Relaxed structures: Pmc21 AlInN2(010) [wurtzite (10-10)] on Cmc21 Si2N2O(110)

3 cells of AlInN2(010) on 2 of Si2N2O(110), with [001] along [1-10]; the film is strained by −1.7% and −2.8% in the plane and +1.8% along its normal. The learned potential PET-MAD placed the film on the substrate, for up to three pairs of terminations. DFT then relaxed up to 6 Å on each side of the interface, with the rest of the substrate held and the rest of the film rigid, and the same atoms of each slab alone.

The interface (24 Al, 24 In, 80 N, 16 O and 32 Si atoms), relaxed in r2SCAN+rVV10:
176
Lattice="0 5.2174 0 -9.6977 0 0 0 0 53.76" pbc="T T F"
N -8.97 2.259 6.84
N -4.121 2.259 6.84
Si -7.467 2.621 7.256
Si -2.618 2.621 7.256
O -6.883 4.103 7.367
O -2.034 4.103 7.367
N -6.517 1.462 7.998
N -1.668 1.462 7.998
Si -9.67 1.683 8.24
Si -4.821 1.683 8.24
Si -7.272 0.007 8.519
Si -2.423 0.007 8.519
N -8.953 0.19 8.807
N -4.104 0.19 8.807
O -9.477 2.77 9.474
O -4.628 2.77 9.474
Si -4.852 4.314 9.925
Si -0.003 4.314 9.925
N -6.53 4.71 9.983
N -1.681 4.71 9.983
N -8.95 4.506 11.464
N -4.102 4.506 11.464
Si -7.278 4.879 11.527
Si -2.429 4.879 11.527
O -7.019 1.174 12.058
O -2.17 1.174 12.058
N -6.524 3.775 12.618
N -1.675 3.775 12.618
Si -4.85 4.005 12.934
Si -0.001 4.005 12.934
Si -7.274 2.328 13.172
Si -2.425 2.328 13.172
N -8.948 2.558 13.488
N -4.1 2.558 13.488
O -9.443 5.16 14.049
O -4.594 5.16 14.049
Si -4.85 1.455 14.584
Si -0.001 1.455 14.584
N -6.524 1.84 14.649
N -1.675 1.84 14.649
N -8.948 1.605 16.126
N -4.1 1.605 16.126
Si -7.274 1.991 16.191
Si -2.425 1.991 16.191
O -7.019 3.503 16.726
O -2.17 3.503 16.726
N -6.524 0.887 17.287
N -1.675 0.887 17.287
Si -4.85 1.118 17.603
Si -0.001 1.118 17.603
Si -7.274 4.658 17.84
Si -2.425 4.658 17.84
N -8.948 4.888 18.157
N -4.1 4.888 18.157
O -9.443 2.272 18.717
O -4.594 2.272 18.717
Si -9.692 3.782 19.257
Si -4.845 3.781 19.256
N -6.509 4.216 19.324
N -1.661 4.206 19.318
N -4.067 3.845 20.794
N -8.922 3.869 20.796
Si -7.258 4.303 20.872
Si -2.405 4.26 20.87
O -7.078 0.545 21.564
O -2.176 0.474 21.59
N -1.651 3.08 21.839
N -6.456 3.149 21.851
Si -4.801 3.293 22.249
Si -0.025 3.389 22.254
Si -2.336 1.707 22.642
Si -7.204 1.81 22.592
N -4.027 1.91 23.028
N -8.83 2.109 23.035
O -9.634 4.646 23.275
O -4.648 4.485 23.361
Si -4.997 0.736 24.017
Si -9.626 0.878 24.02
N -6.437 1.591 24.067
N -1.442 1.653 24.066
N -8.78 0.38 25.529
In -2.096 3.12 25.574
In -5.333 3.265 25.598
N -5.18 0.186 25.697
In -8.675 3.437 25.702
N -2.119 5.133 26.014
Al -6.977 0.825 26.315
Al -3.646 0.581 26.712
Al -0.61 0.652 26.728
N -7.014 2.649 26.697
N -3.761 2.461 26.755
N -0.474 2.513 26.841
N -7.003 0.01 28.091
Al -6.985 3.381 28.429
N -3.788 5.144 28.433
N -0.461 5.163 28.423
Al -3.747 3.294 28.468
Al -0.511 3.318 28.521
N -5.397 2.859 29.347
In -8.523 0.721 29.44
In -5.439 0.701 29.423
N -2.136 2.822 29.375
N -8.56 2.874 29.377
In -2.132 0.67 29.48
In -8.597 3.309 31.479
In -5.365 3.309 31.479
In -2.132 3.309 31.479
N -8.597 0.248 31.561
N -5.365 0.248 31.561
N -2.132 0.248 31.561
Al -6.981 0.723 32.461
Al -3.749 0.723 32.461
Al -0.516 0.723 32.461
N -6.981 2.573 32.626
N -3.748 2.573 32.626
N -0.516 2.573 32.626
N -6.981 5.181 34.165
N -3.748 5.181 34.165
N -0.516 5.181 34.165
Al -6.981 3.331 34.33
Al -3.748 3.331 34.33
Al -0.516 3.331 34.33
N -8.597 2.857 35.23
N -5.365 2.857 35.23
N -2.132 2.857 35.23
In -8.597 0.701 35.312
In -5.365 0.701 35.312
In -2.132 0.701 35.312
In -8.597 3.309 37.343
In -5.365 3.309 37.343
In -2.132 3.309 37.343
N -8.597 0.248 37.425
N -5.365 0.248 37.425
N -2.132 0.248 37.425
Al -6.981 0.723 38.325
Al -3.749 0.723 38.325
Al -0.516 0.723 38.325
N -6.981 2.573 38.49
N -3.748 2.573 38.49
N -0.516 2.573 38.49
N -6.981 5.181 40.029
N -3.748 5.181 40.029
N -0.516 5.181 40.029
Al -6.981 3.331 40.194
Al -3.748 3.331 40.194
Al -0.516 3.331 40.194
N -8.597 2.857 41.094
N -5.365 2.857 41.094
N -2.132 2.857 41.094
In -8.597 0.701 41.176
In -5.365 0.701 41.176
In -2.132 0.701 41.176
In -8.598 3.299 43.209
In -5.366 3.299 43.209
In -2.133 3.299 43.209
N -8.599 0.238 43.277
N -5.367 0.238 43.277
N -2.134 0.238 43.277
Al -6.982 0.735 44.137
Al -3.75 0.735 44.137
Al -0.517 0.735 44.137
N -6.983 2.58 44.356
N -3.75 2.58 44.356
N -0.517 2.58 44.356
N -6.984 5.182 45.871
N -3.751 5.182 45.871
N -0.519 5.182 45.871
Al -6.981 3.334 46.12
Al -3.749 3.334 46.12
Al -0.516 3.334 46.12
In -8.6 0.861 46.839
In -5.367 0.861 46.839
In -2.135 0.861 46.839
N -8.599 2.898 46.959
N -5.367 2.898 46.959
N -2.134 2.898 46.959

The strained slab of Pmc21 AlInN2(010) [wurtzite (10-10)] alone (24 Al, 24 In and 48 N atoms), relaxed in r2SCAN+rVV10:
96
Lattice="0 5.2174 0 -9.6977 0 0 0 0 34.56" pbc="T T F"
N -8.559 0.304 6.645
N -5.327 0.304 6.645
N -2.094 0.304 6.645
In -8.559 3.478 6.747
In -5.327 3.478 6.747
In -2.094 3.478 6.747
Al -6.943 0.741 7.474
Al -3.711 0.741 7.474
Al -0.478 0.741 7.474
N -6.943 2.589 7.728
N -3.711 2.589 7.728
N -0.478 2.589 7.728
N -6.943 5.207 9.244
N -3.711 5.207 9.244
N -0.478 5.207 9.244
Al -6.943 3.364 9.455
Al -3.711 3.364 9.455
Al -0.478 3.364 9.455
N -8.559 2.872 10.325
N -5.327 2.872 10.325
N -2.094 2.872 10.325
In -8.559 0.712 10.386
In -5.327 0.712 10.386
In -2.094 0.712 10.386
In -8.56 3.332 12.43
In -5.327 3.332 12.43
In -2.095 3.332 12.43
N -8.56 0.271 12.511
N -5.328 0.271 12.511
N -2.095 0.271 12.511
Al -6.944 0.745 13.411
Al -3.711 0.745 13.411
Al -0.479 0.745 13.411
N -6.944 2.595 13.576
N -3.711 2.595 13.576
N -0.479 2.595 13.576
N -6.944 5.204 15.116
N -3.711 5.204 15.116
N -0.479 5.204 15.116
Al -6.944 3.354 15.281
Al -3.711 3.354 15.281
Al -0.479 3.354 15.281
N -8.56 2.88 16.181
N -5.327 2.88 16.181
N -2.095 2.88 16.181
In -8.56 0.723 16.262
In -5.327 0.723 16.262
In -2.095 0.723 16.262
In -8.56 3.332 18.294
In -5.327 3.332 18.294
In -2.095 3.332 18.294
N -8.56 0.271 18.375
N -5.328 0.271 18.375
N -2.095 0.271 18.375
Al -6.944 0.745 19.275
Al -3.711 0.745 19.275
Al -0.479 0.745 19.275
N -6.944 2.595 19.44
N -3.711 2.595 19.44
N -0.479 2.595 19.44
N -6.944 5.204 20.98
N -3.711 5.204 20.98
N -0.479 5.204 20.98
Al -6.944 3.354 21.145
Al -3.711 3.354 21.145
Al -0.479 3.354 21.145
N -8.56 2.88 22.045
N -5.327 2.88 22.045
N -2.095 2.88 22.045
In -8.56 0.723 22.126
In -5.327 0.723 22.126
In -2.095 0.723 22.126
N -8.562 0.261 24.228
N -5.329 0.261 24.228
N -2.097 0.261 24.228
In -8.561 3.322 24.159
In -5.329 3.322 24.159
In -2.096 3.322 24.159
Al -6.945 0.758 25.087
Al -3.713 0.758 25.087
Al -0.48 0.758 25.087
N -6.946 2.603 25.306
N -3.713 2.603 25.306
N -0.48 2.603 25.306
N -6.947 5.205 26.821
N -3.714 5.205 26.821
N -0.481 5.205 26.821
Al -6.944 3.357 27.07
Al -3.712 3.357 27.07
Al -0.479 3.357 27.07
In -8.562 0.884 27.789
In -5.33 0.884 27.789
In -2.097 0.884 27.789
N -8.562 2.921 27.91
N -5.33 2.921 27.91
N -2.097 2.921 27.91
